Relaxed point defects in In3AlP4 (P-43m)

Each is one defect in a periodic cell, named by the atoms that it adds and removes. Nearby atoms may have rearranged, and its site needn't be the most stable one. Unless it was free, the lattice is the bulk crystal's, which may come from another functional.

Cd in place of one In atom (Al6CdIn17P24, charge -1), relaxed in r2SCAN:
48
Lattice="-5.7932 -5.7932 5.7932 -5.7932 5.7932 5.7932 -5.7932 0 -11.5864" pbc="T T T"
In -8.667 0.002 -8.664
P -10.204 -1.383 -7.172
P -7.16 1.37 -7.17
In -8.707 -2.927 -5.783
Al -5.821 -0.005 -5.786
In -8.667 2.867 -5.808
P -10.213 -4.423 -4.417
P -7.191 -1.395 -4.397
P -10.202 1.386 -4.409
P -4.409 1.377 -4.407
Cd -11.582 -2.894 -2.899
In -5.807 -2.894 -2.883
In -14.458 -0.013 -2.919
In -8.71 -0.013 -2.876
In -2.895 -0.002 -2.897
In -11.582 2.895 -2.897
P -15.978 -1.393 -1.395
P -10.212 -1.37 -1.368
P -4.413 -1.38 -1.376
P -12.965 1.385 -1.386
P -7.17 1.388 -1.385
P -10.205 4.411 -1.376
In -8.711 -2.874 -0.009
Al -17.35 -0.005 -0.005
Al -11.569 0.004 0
Al -5.789 0.01 0.009
In -8.691 2.894 -0.002
P -12.965 -1.385 1.379
P -7.172 -1.383 1.388
P -10.205 1.398 1.4
P -4.388 1.382 1.382
P -7.171 4.411 1.378
In -11.584 -2.893 2.89
In -5.79 -2.894 2.905
In -14.501 0.002 2.87
In -8.688 0.004 2.898
In -5.773 2.899 2.883
P -7.173 -4.417 4.408
P -10.206 -1.38 4.409
P -12.987 1.382 4.411
P -7.17 1.399 4.394
In -8.666 -2.875 5.801
Al -11.59 0.011 5.788
Al -5.807 0.004 5.795
In -8.686 2.895 5.795
P -7.163 -1.372 7.161
P -10.205 1.387 7.179
P -7.17 4.41 7.17

Cd in place of one In atom (Al6CdIn17P24, charge +1), relaxed in r2SCAN:
48
Lattice="-5.7932 -5.7932 5.7932 -5.7932 5.7932 5.7932 -5.7932 0 -11.5864" pbc="T T T"
In -8.652 -0.012 -8.69
P -7.138 1.348 -7.148
In -8.737 -2.911 -5.802
Al -5.799 -0.037 -5.765
In -8.661 2.881 -5.802
P -10.262 -4.441 -4.449
P -7.213 -1.404 -4.407
P -10.206 1.387 -4.431
P -4.424 1.364 -4.399
Cd -11.6 -2.913 -2.91
In -5.819 -2.913 -2.883
In -14.465 -0.015 -2.906
In -8.733 -0.017 -2.908
In -2.905 -0.017 -2.905
In -11.597 2.883 -2.906
In -5.801 2.883 -2.892
P -4.43 -1.385 -1.388
P -12.99 1.389 -1.381
P -7.194 1.369 -1.386
P -10.218 4.394 -1.377
P -10.263 -1.343 -1.349
In -8.74 -2.916 -0.011
Al -11.618 0.034 0.033
Al -5.8 -0.01 -0.004
In -8.695 2.877 -0.004
P -12.977 -1.381 1.397
P -7.196 -1.389 1.365
P -10.214 1.395 1.398
P -4.394 1.377 1.372
P -7.178 4.402 1.372
In -5.8 -2.909 2.875
In -14.54 -0.012 2.878
In -8.699 -0.007 2.887
In -5.783 2.882 2.862
P -7.176 -4.428 4.382
P -10.207 -1.384 4.41
P -4.425 -1.38 4.384
P -13.004 1.378 4.4
P -7.185 1.397 4.376
P -4.394 4.387 4.391
Al -5.788 0.034 5.744
In -8.659 -2.916 5.781
Al -11.605 -0.011 5.781
In -8.707 2.875 5.776
Al -5.801 5.756 5.75
P -7.144 -1.339 7.126
P -10.211 1.37 7.158
P -7.182 4.395 7.153

Cd in place of one In atom (Al6CdIn17P24, charge +3), relaxed in r2SCAN:
48
Lattice="-5.7932 -5.7932 5.7932 -5.7932 5.7932 5.7932 -5.7932 0 -11.5864" pbc="T T T"
P -7.268 1.321 -7.083
P -10.289 4.409 -7.042
Al -11.344 -0.035 -5.888
In -8.656 -2.778 -5.826
Al -5.865 -0.018 -5.739
In -8.712 2.878 -5.704
P -10.88 -3.744 -4.871
P -12.241 -2.097 -4.884
P -10.199 1.343 -4.357
P -4.477 1.393 -4.431
P -7.188 -1.406 -4.332
In -2.994 -0.072 -3.004
In -11.607 2.898 -2.938
In -5.78 -2.908 -2.841
In -8.663 0.019 -2.844
In -14.753 0.236 -2.567
Cd -11.608 -2.867 -2.418
P -4.398 -1.395 -1.362
P -7.157 1.408 -1.379
P -10.177 -1.251 -1.263
P -12.937 1.402 -1.321
P -10.284 4.387 -1.348
Al -0.24 0.036 -0.1
Al -5.774 0.022 -0.022
In -8.697 2.857 0.011
In -8.734 -2.891 0.052
Al -11.554 0.061 0.121
P -7.167 -1.347 1.348
P -12.985 -1.353 1.405
P -1.394 -1.377 1.366
P -4.417 1.428 1.37
P -7.184 4.376 1.373
P -10.174 1.416 1.471
In -5.803 -2.909 2.796
In -2.852 0.07 2.799
In -11.558 -2.883 2.937
In -8.626 0.01 2.915
In -5.817 2.894 2.907
In -14.251 -0.237 3.237
P -7.278 -4.441 4.182
P -4.322 -1.379 4.198
P -10.162 -1.343 4.424
P -7.096 1.314 4.476
P -12.932 1.423 4.519
In -8.722 -2.985 5.693
Al -11.569 -0.041 5.839
In -8.64 2.885 5.76
P -10.139 1.35 7.142

Cd in place of one In atom (Al6CdIn17P24, atomic moments summing to 0.5 μB), relaxed in r2SCAN:
48
Lattice="-5.7932 -5.7932 5.7932 -5.7932 5.7932 5.7932 -5.7932 0 -11.5864" pbc="T T T"
In -8.651 0.002 -8.675
P -7.14 1.363 -7.151
In -8.719 -2.913 -5.788
Al -5.803 -0.02 -5.769
In -8.656 2.881 -5.8
P -10.233 -4.43 -4.431
P -7.196 -1.399 -4.397
P -12.934 -1.343 -4.44
P -10.197 1.395 -4.416
P -4.414 1.373 -4.396
Cd -11.585 -2.905 -2.9
In -5.807 -2.9 -2.879
In -14.455 -0.007 -2.903
In -8.715 -0.008 -2.895
In -2.894 -0.008 -2.897
In -11.584 2.896 -2.896
In -5.79 2.898 -2.889
P -15.971 -1.397 -1.395
P -4.416 -1.38 -1.378
P -10.236 -1.344 -1.351
P -12.973 1.395 -1.378
P -7.179 1.38 -1.382
P -10.205 4.406 -1.372
In -8.723 -2.898 -0.006
Al -11.595 0.029 0.026
Al -5.789 0.004 0.005
In -8.686 2.892 0.002
P -12.966 -1.379 1.396
P -7.183 -1.382 1.375
P -10.202 1.4 1.403
P -4.386 1.382 1.381
P -7.167 4.409 1.379
In -5.789 -2.896 2.89
In -14.517 0.001 2.881
In -8.687 0.002 2.898
In -5.771 2.896 2.878
P -7.166 -4.42 4.397
P -10.196 -1.38 4.42
P -4.411 -1.377 4.399
P -12.989 1.382 4.411
P -7.171 1.402 4.389
In -8.651 -2.897 5.798
Al -11.589 0.005 5.791
Al -5.784 0.029 5.769
In -8.69 2.892 5.789
Al -5.777 5.773 5.773
P -10.198 1.382 7.173
P -7.17 4.405 7.166

Cd in place of one In atom (Al6CdIn17P24, charge +2, atomic moments summing to 0.5 μB), loosely relaxed in r2SCAN:
48
Lattice="-5.7932 -5.7932 5.7932 -5.7932 5.7932 5.7932 -5.7932 0 -11.5864" pbc="T T T"
P -7.287 1.325 -7.076
P -10.28 4.404 -7.062
Al -11.376 -0.073 -5.896
In -8.688 -2.777 -5.836
Al -5.88 -0.006 -5.74
In -8.736 2.871 -5.705
P -10.859 -3.752 -4.796
P -12.282 -2.082 -4.834
P -10.224 1.332 -4.363
P -4.476 1.393 -4.432
P -7.192 -1.417 -4.339
In -3 -0.073 -3.01
In -8.676 0.008 -2.856
In -11.615 2.899 -2.939
In -5.786 -2.901 -2.837
In -14.712 0.2 -2.597
Cd -11.599 -2.868 -2.39
P -4.4 -1.392 -1.359
P -7.163 1.399 -1.388
P -10.29 4.397 -1.351
P -12.941 1.407 -1.32
P -10.153 -1.26 -1.249
Al -0.204 0.072 -0.104
Al -5.775 0.025 -0.011
In -8.697 2.859 0
In -8.716 -2.868 0.074
Al -11.55 0.055 0.105
P -1.376 -1.364 1.349
P -12.996 -1.351 1.4
P -7.147 -1.355 1.37
P -4.408 1.436 1.359
P -7.186 4.371 1.371
P -10.183 1.421 1.464
In -5.784 -2.908 2.824
In -2.844 0.08 2.788
In -11.566 -2.882 2.93
In -8.632 0.011 2.907
In -5.812 2.884 2.908
In -14.269 -0.213 3.222
P -7.274 -4.452 4.177
P -4.305 -1.369 4.196
P -10.162 -1.352 4.414
P -7.107 1.315 4.465
P -12.935 1.424 4.525
In -8.695 -2.986 5.677
Al -11.562 -0.049 5.834
In -8.633 2.89 5.761
P -10.131 1.347 7.141
